Relaxed structures from a DFT study of O on Ge's site in GeSi3 (P-4m2)

They can include metastable forms and reference structures, such as a clean host or a free molecule. Learned potentials proposed many of the starting structures, and made any amorphous part.

A periodic cell (Ge11OSi36, charge +2), relaxed in HSE06:
48
Lattice="-3.8855 -7.7711 -5.4926 3.8855 -7.7711 5.4926 -7.7711 3.8855 5.4926" pbc="T T T"
Si -5.885 -5.786 -2.697
Si -1.984 -11.592 -1.462
Si -5.824 -7.753 -1.4
Si -1.981 -7.799 -1.373
Si -1.984 -3.877 -1.377
Si -5.929 -3.826 -1.356
Ge -3.879 -11.633 0.001
Ge -7.948 -3.91 0.036
Ge -3.944 -3.9 0.018
Ge -3.924 -7.809 0.054
Si -0.006 -1.768 1.088
Si -7.754 -5.852 1.392
Si -3.865 -5.844 1.408
Si -3.908 -1.955 1.41
Si -7.78 -1.939 1.393
Si -3.939 -9.761 1.486
Si -0.003 -9.675 1.47
Si 0.063 -5.862 1.48
Si -0.026 -13.202 1.623
Si -9.746 -5.747 2.627
Si -1.906 -1.831 2.625
Si -5.81 -5.848 2.735
Si -1.912 -5.8 2.75
Si -5.85 -1.983 2.743
Si -5.945 -9.779 2.835
Si -1.964 -9.686 2.781
Si -9.695 -1.963 2.771
Si -1.87 -3.804 4.007
Si -5.77 -7.786 4.078
Si -1.825 -7.734 4.096
Si -5.82 -3.916 4.083
Si -5.85 -0.038 4.06
Si -6.126 -11.795 4.196
Si 2.234 -7.881 4.219
O -7.768 3.372 5.129
Ge -7.757 -7.673 5.405
Ge -3.844 -3.863 5.43
Ge -3.815 -7.784 5.478
Ge 0.149 -7.781 5.548
Ge -7.76 -3.88 5.493
Ge -7.766 -0.035 5.491
Ge -3.908 -0.004 5.464
Si -3.863 -5.823 6.826
Si -0.003 -5.795 6.892
Si -3.881 -1.945 6.854
Si -1.977 -5.868 8.224
Si -5.767 -5.845 8.241
Si -5.709 -1.98 8.325

A periodic cell (Ge11OSi36, charge +1, net moment 1 μB), relaxed in HSE06:
48
Lattice="-3.8855 -7.7711 -5.4926 3.8855 -7.7711 5.4926 -7.7711 3.8855 5.4926" pbc="T T T"
Si -5.862 -5.777 -2.707
Si -1.962 -5.831 -2.73
Si -1.955 -11.6 -1.445
Si -1.968 -7.781 -1.39
Si -5.827 -7.745 -1.413
Si -1.982 -3.891 -1.39
Si -5.932 -3.84 -1.369
Ge -3.869 -11.644 0.004
Ge -3.916 -7.802 0.042
Ge -7.943 -3.901 0.028
Ge -3.944 -3.888 0.013
Si 0.004 -1.763 1.101
Si 0.009 -9.67 1.448
Si -7.761 -5.847 1.389
Si -3.873 -5.837 1.405
Si -3.897 -1.953 1.41
Si -7.799 -1.949 1.406
Si -0.041 -13.442 1.489
Si -3.924 -9.754 1.471
Si 0.056 -5.838 1.466
Si -9.749 -5.755 2.641
Si -1.892 -1.841 2.635
Si -5.819 -5.852 2.739
Si -1.916 -5.803 2.748
Si -5.849 -1.981 2.736
Si -5.924 -9.787 2.834
Si -1.949 -9.689 2.775
Si -1.873 -3.816 4.017
Si -5.799 -7.792 4.085
Si -1.833 -7.743 4.096
Si -5.824 -3.913 4.08
Si -5.845 -0.045 4.063
Si -6.12 -11.798 4.186
Si 2.236 -7.872 4.212
O -7.759 3.35 5.083
Ge -3.849 -3.864 5.437
Ge -3.83 -7.795 5.478
Ge 0.151 -7.777 5.54
Ge -7.756 -7.704 5.469
Ge -7.762 -3.864 5.498
Ge -7.773 -0.001 5.477
Ge -3.9 -0.008 5.47
Si -3.868 -5.834 6.827
Si 0.001 -5.806 6.909
Si -3.878 -1.946 6.866
Si -1.98 -5.878 8.222
Si -5.77 -5.843 8.243
Si -5.724 -1.974 8.323

A periodic cell (Ge11OSi36), relaxed in DD-RSH-CAM:
48
Lattice="-3.8855 -7.7711 -5.4926 3.8855 -7.7711 5.4926 -7.7711 3.8855 5.4926" pbc="T T T"
Si -3.88 -6.139 -3.967
Si -1.96 -9.706 -2.665
Si -5.818 -5.836 -2.681
Si -1.939 -5.836 -2.675
Si -1.904 -11.697 -1.368
Si -5.874 -7.763 -1.343
Si -1.907 -7.771 -1.338
Si -5.968 -3.89 -1.336
Si -2.003 -3.871 -1.34
Ge -3.848 -11.683 0.033
Ge -3.889 -7.768 0.025
Ge -8.048 -3.893 -0.004
Ge 0.028 -7.782 0.062
Ge -3.975 -3.881 0.065
Ge -0.042 -3.671 0.058
Si 0.011 -9.827 1.416
Si -3.848 -9.724 1.414
Si -7.84 -5.817 1.43
Si 0.007 -5.753 1.418
Si -7.809 -1.955 1.409
Si -3.898 -5.844 1.454
Si -3.868 -1.927 1.451
Si -0.014 -1.637 1.519
Si -5.83 -9.706 2.688
Si -1.917 -9.749 2.778
Si -5.872 -5.844 2.761
Si -1.92 -5.833 2.771
Si -5.859 -1.938 2.751
Si -1.944 -1.935 2.823
Si -6.128 -11.683 3.925
Si 2.274 -7.801 3.94
Si -5.805 -7.815 4.079
Si -1.757 -7.795 4.092
Si -5.834 -3.894 4.087
Si -1.916 -3.906 4.124
Si -5.9 0.019 4.087
Ge -3.796 -7.83 5.433
Ge -7.73 -8.01 5.54
Ge 0.294 -7.799 5.482
Ge -3.888 -3.907 5.498
Ge -3.954 0.029 5.502
Si -3.883 -5.908 6.833
Si 0.063 -5.866 6.902
Si -3.895 -1.924 6.853
Si -5.807 -5.906 8.204
Si -1.94 -5.883 8.159
Si -5.811 -1.917 8.214
O -3.872 -3.921 9.838

A periodic cell (Ge11OSi36, charge -1, net moment 1 μB), relaxed in DD-RSH-CAM:
48
Lattice="-3.8855 -7.7711 -5.4926 3.8855 -7.7711 5.4926 -7.7711 3.8855 5.4926" pbc="T T T"
O -3.856 -7.759 -4.289
Si -3.89 -6.134 -3.939
Si -1.924 -9.715 -2.689
Si -5.883 -5.829 -2.717
Si -1.927 -11.713 -1.416
Si -5.898 -7.758 -1.371
Si -1.918 -7.753 -1.383
Si -5.919 -3.869 -1.399
Si -1.972 -3.819 -1.403
Ge -7.974 -3.875 -0.083
Ge 0.008 -11.918 0.011
Ge -3.902 -7.759 -0.012
Ge 0.008 -7.763 0.028
Ge -3.94 -3.865 0.004
Ge -0.028 -3.614 0.014
Si -7.808 -1.942 1.346
Si 0.007 -9.828 1.36
Si -3.896 -9.713 1.379
Si -7.823 -5.791 1.373
Si -3.909 -5.821 1.402
Si 0.007 -5.709 1.367
Si -3.906 -1.903 1.381
Si -0.012 -1.615 1.547
Si -5.852 -9.749 2.691
Si -1.938 -9.728 2.711
Si 1.923 -5.867 2.732
Si -5.878 -5.832 2.728
Si -1.935 -5.815 2.716
Si -5.873 -1.915 2.71
Si -9.676 -1.91 2.789
Si -2 -1.922 2.776
Si -6.15 -11.657 4.042
Si -5.85 -7.816 4.032
Si -1.863 -7.777 4.039
Si -5.853 -3.872 4.049
Si -5.889 0.056 4.033
Si 2.225 -7.784 4.068
Si -1.948 -3.89 4.076
Ge -3.866 -7.782 5.409
Ge 0.155 -7.772 5.404
Ge -3.911 -3.886 5.47
Ge 0.01 -3.892 5.478
Ge -3.969 0.021 5.49
Si -3.908 -5.862 6.837
Si -0.007 -5.852 6.854
Si -3.923 -1.929 6.863
Si -5.839 -5.805 8.196
Si -1.964 -5.788 8.175

A periodic cell (Ge11OSi36, charge -2), relaxed in DD-RSH-CAM:
48
Lattice="-3.8855 -7.7711 -5.4926 3.8855 -7.7711 5.4926 -7.7711 3.8855 5.4926" pbc="T T T"
O -3.829 -7.764 -4.246
Si -3.891 -6.146 -3.965
Si -1.927 -9.719 -2.71
Si -5.884 -5.837 -2.737
Si -1.954 -11.724 -1.438
Si -5.893 -7.759 -1.371
Si -1.916 -7.755 -1.398
Si -5.86 -3.873 -1.42
Si -1.949 -3.811 -1.43
Ge -7.889 -3.878 -0.116
Ge -0.028 -11.919 -0.005
Ge -3.891 -7.759 -0.019
Ge 0.003 -7.761 0.022
Ge -3.898 -3.864 -0.014
Ge -0.018 -3.617 -0.007
Si -7.796 -1.953 1.34
Si 0.006 -9.828 1.352
Si -3.905 -9.712 1.373
Si -7.807 -5.785 1.364
Si -3.906 -5.816 1.389
Si 0.012 -5.708 1.365
Si -3.915 -1.9 1.365
Si -0.014 -1.613 1.517
Si -5.832 -9.779 2.716
Si -1.943 -9.719 2.7
Si 1.91 -9.646 2.72
Si -5.872 -5.835 2.73
Si -1.941 -5.817 2.71
Si -5.866 -1.914 2.715
Si 1.905 -5.91 2.753
Si -9.676 -1.914 2.768
Si -2.002 -1.913 2.759
Si -5.875 -7.823 4.037
Si -1.926 -7.773 4.05
Si -5.863 0.066 4.031
Si -6.095 -11.648 4.125
Si -5.849 -3.872 4.055
Si -1.956 -3.883 4.064
Si 2.177 -7.79 4.163
Ge -3.912 -7.769 5.436
Ge 0.074 -7.776 5.376
Ge -3.906 -3.881 5.479
Ge -0.002 -3.892 5.474
Ge -3.955 0.007 5.507
Si -0.031 -5.862 6.844
Si -3.91 -5.844 6.868
Si -3.92 -1.94 6.895
Si -1.946 -5.746 8.203

A periodic cell (Ge11OSi36, charge +2), relaxed in DD-RSH-CAM:
48
Lattice="-3.8855 -7.7711 -5.4926 3.8855 -7.7711 5.4926 -7.7711 3.8855 5.4926" pbc="T T T"
Si -1.932 -5.85 -2.726
Si -5.877 -5.786 -2.704
Si -1.982 -11.587 -1.47
Si -1.98 -7.798 -1.377
Si -5.823 -7.75 -1.407
Si -1.983 -3.878 -1.383
Si -5.935 -3.83 -1.36
Ge -3.877 -11.632 0
Ge -7.955 -3.91 0.035
Ge -3.946 -3.902 0.014
Ge 0.002 -3.917 0.004
Ge -3.924 -7.812 0.055
Si -0.005 -1.755 1.086
Si -7.754 -5.852 1.397
Si -3.862 -5.844 1.413
Si -3.909 -1.956 1.416
Si -7.783 -1.94 1.4
Si -3.943 -9.764 1.497
Si -0.003 -9.678 1.476
Si 0.068 -5.86 1.49
Si -0.026 -13.235 1.602
Si -9.749 -5.744 2.623
Si -1.902 -1.826 2.619
Si -5.809 -5.849 2.733
Si -5.853 -1.982 2.745
Si -5.949 -9.782 2.839
Si -1.965 -9.687 2.784
Si -1.91 -5.798 2.752
Si -1.867 -3.797 3.998
Si -5.769 -7.786 4.073
Si -1.819 -7.733 4.094
Si -5.822 -3.917 4.078
Si -5.855 -0.034 4.057
Si -6.135 -11.792 4.2
Si 2.243 -7.88 4.223
O -7.768 3.372 5.128
Ge -7.756 -7.679 5.405
Ge -3.842 -3.864 5.427
Ge -3.813 -7.785 5.479
Ge 0.156 -7.781 5.549
Ge -7.76 -3.879 5.497
Ge -3.909 -0.004 5.461
Si -3.863 -5.821 6.832
Si -0.003 -5.794 6.899
Si -3.882 -1.945 6.859
Si -1.976 -5.862 8.226
Si -5.768 -5.841 8.244
Si -5.706 -1.983 8.332

A periodic cell (Ge11OSi36, charge +1, net moment 1 μB), relaxed in DD-RSH-CAM:
48
Lattice="-3.8855 -7.7711 -5.4926 3.8855 -7.7711 5.4926 -7.7711 3.8855 5.4926" pbc="T T T"
Si -5.859 -5.78 -2.71
Si -1.974 -5.832 -2.728
Si -1.958 -11.603 -1.454
Si -1.965 -7.781 -1.393
Si -5.833 -7.746 -1.42
Si -1.974 -3.891 -1.394
Si -5.937 -3.847 -1.369
Ge -3.869 -11.641 0.005
Ge -3.919 -7.807 0.038
Ge -7.949 -3.898 0.036
Ge -3.939 -3.89 0.009
Si 0.008 -1.745 1.098
Si -7.762 -5.847 1.399
Si -3.866 -5.84 1.406
Si -3.894 -1.954 1.411
Si -7.808 -1.943 1.414
Si -0.043 -13.443 1.482
Si -3.926 -9.752 1.481
Si 0.011 -9.674 1.451
Si 0.058 -5.834 1.471
Si -9.756 -5.756 2.641
Si -1.885 -1.839 2.626
Si -5.813 -5.859 2.738
Si -5.849 -1.988 2.732
Si -5.932 -9.796 2.831
Si -1.947 -9.694 2.777
Si -1.914 -5.797 2.752
Si -1.872 -3.808 4.013
Si -5.796 -7.801 4.077
Si -1.83 -7.743 4.089
Si -5.819 -3.919 4.075
Si -5.854 -0.047 4.051
Si -6.126 -11.795 4.192
Si 2.248 -7.87 4.217
O -7.757 3.365 5.088
Ge -3.845 -3.871 5.441
Ge -3.828 -7.793 5.475
Ge 0.156 -7.778 5.534
Ge -7.758 -7.705 5.46
Ge -7.758 -3.864 5.5
Ge -7.771 0.009 5.487
Ge -3.909 -0.005 5.468
Si -3.869 -5.838 6.839
Si 0.004 -5.808 6.909
Si -3.887 -1.946 6.867
Si -1.975 -5.87 8.226
Si -5.772 -5.838 8.249
Si -5.727 -1.983 8.329

A periodic cell (Ge11OSi36, charge -1, atomic moments summing to 0.5 μB), relaxed in r2SCAN:
48
Lattice="-3.8855 -7.7711 -5.4926 3.8855 -7.7711 5.4926 -7.7711 3.8855 5.4926" pbc="T T T"
Si -1.992 -9.701 -2.687
Si -5.799 -5.786 -2.699
Si -1.986 -5.782 -2.687
Si -1.9 -11.653 -1.363
Si -5.858 -7.735 -1.376
Si -1.936 -7.741 -1.37
Si -5.968 -3.865 -1.339
Si -1.989 -3.852 -1.338
Ge -3.856 -11.656 0.032
Ge -0.002 -7.756 0.042
Ge -3.897 -7.745 0.021
Ge -8.038 -3.856 0.01
Ge 0.033 -11.777 0.068
Ge -3.965 -3.852 0.058
Ge -0.038 -3.724 0.078
Si -0.004 -13.78 1.45
Si 0.001 -9.756 1.408
Si -3.861 -9.695 1.415
Si -7.848 -5.797 1.424
Si -3.9 -5.815 1.445
Si 0.003 -5.764 1.405
Si -7.83 -1.922 1.426
Si -3.862 -1.909 1.45
Si -0.018 -1.713 1.453
Si -5.842 -9.668 2.7
Si -5.858 -1.912 2.749
Si -1.927 -9.71 2.783
Si -5.872 -5.816 2.757
Si -1.924 -5.805 2.774
Si -1.921 -1.928 2.807
Si -6.118 -11.65 3.942
Si 2.262 -7.77 3.95
Si -5.819 -7.771 4.091
Si -1.786 -7.761 4.106
Si -5.84 -3.868 4.092
Si -1.932 -3.874 4.129
Si -5.9 0.035 4.096
Ge -3.816 -7.794 5.455
Ge 0.275 -7.768 5.49
Ge -3.894 -3.886 5.505
Ge -3.934 0.053 5.484
Si -3.899 -1.895 6.848
Si -3.889 -5.869 6.855
Si 0.061 -5.832 6.907
Si -5.82 -5.871 8.219
Si -1.937 -5.854 8.177
Si -5.814 -1.888 8.221
O -3.87 -3.915 9.795
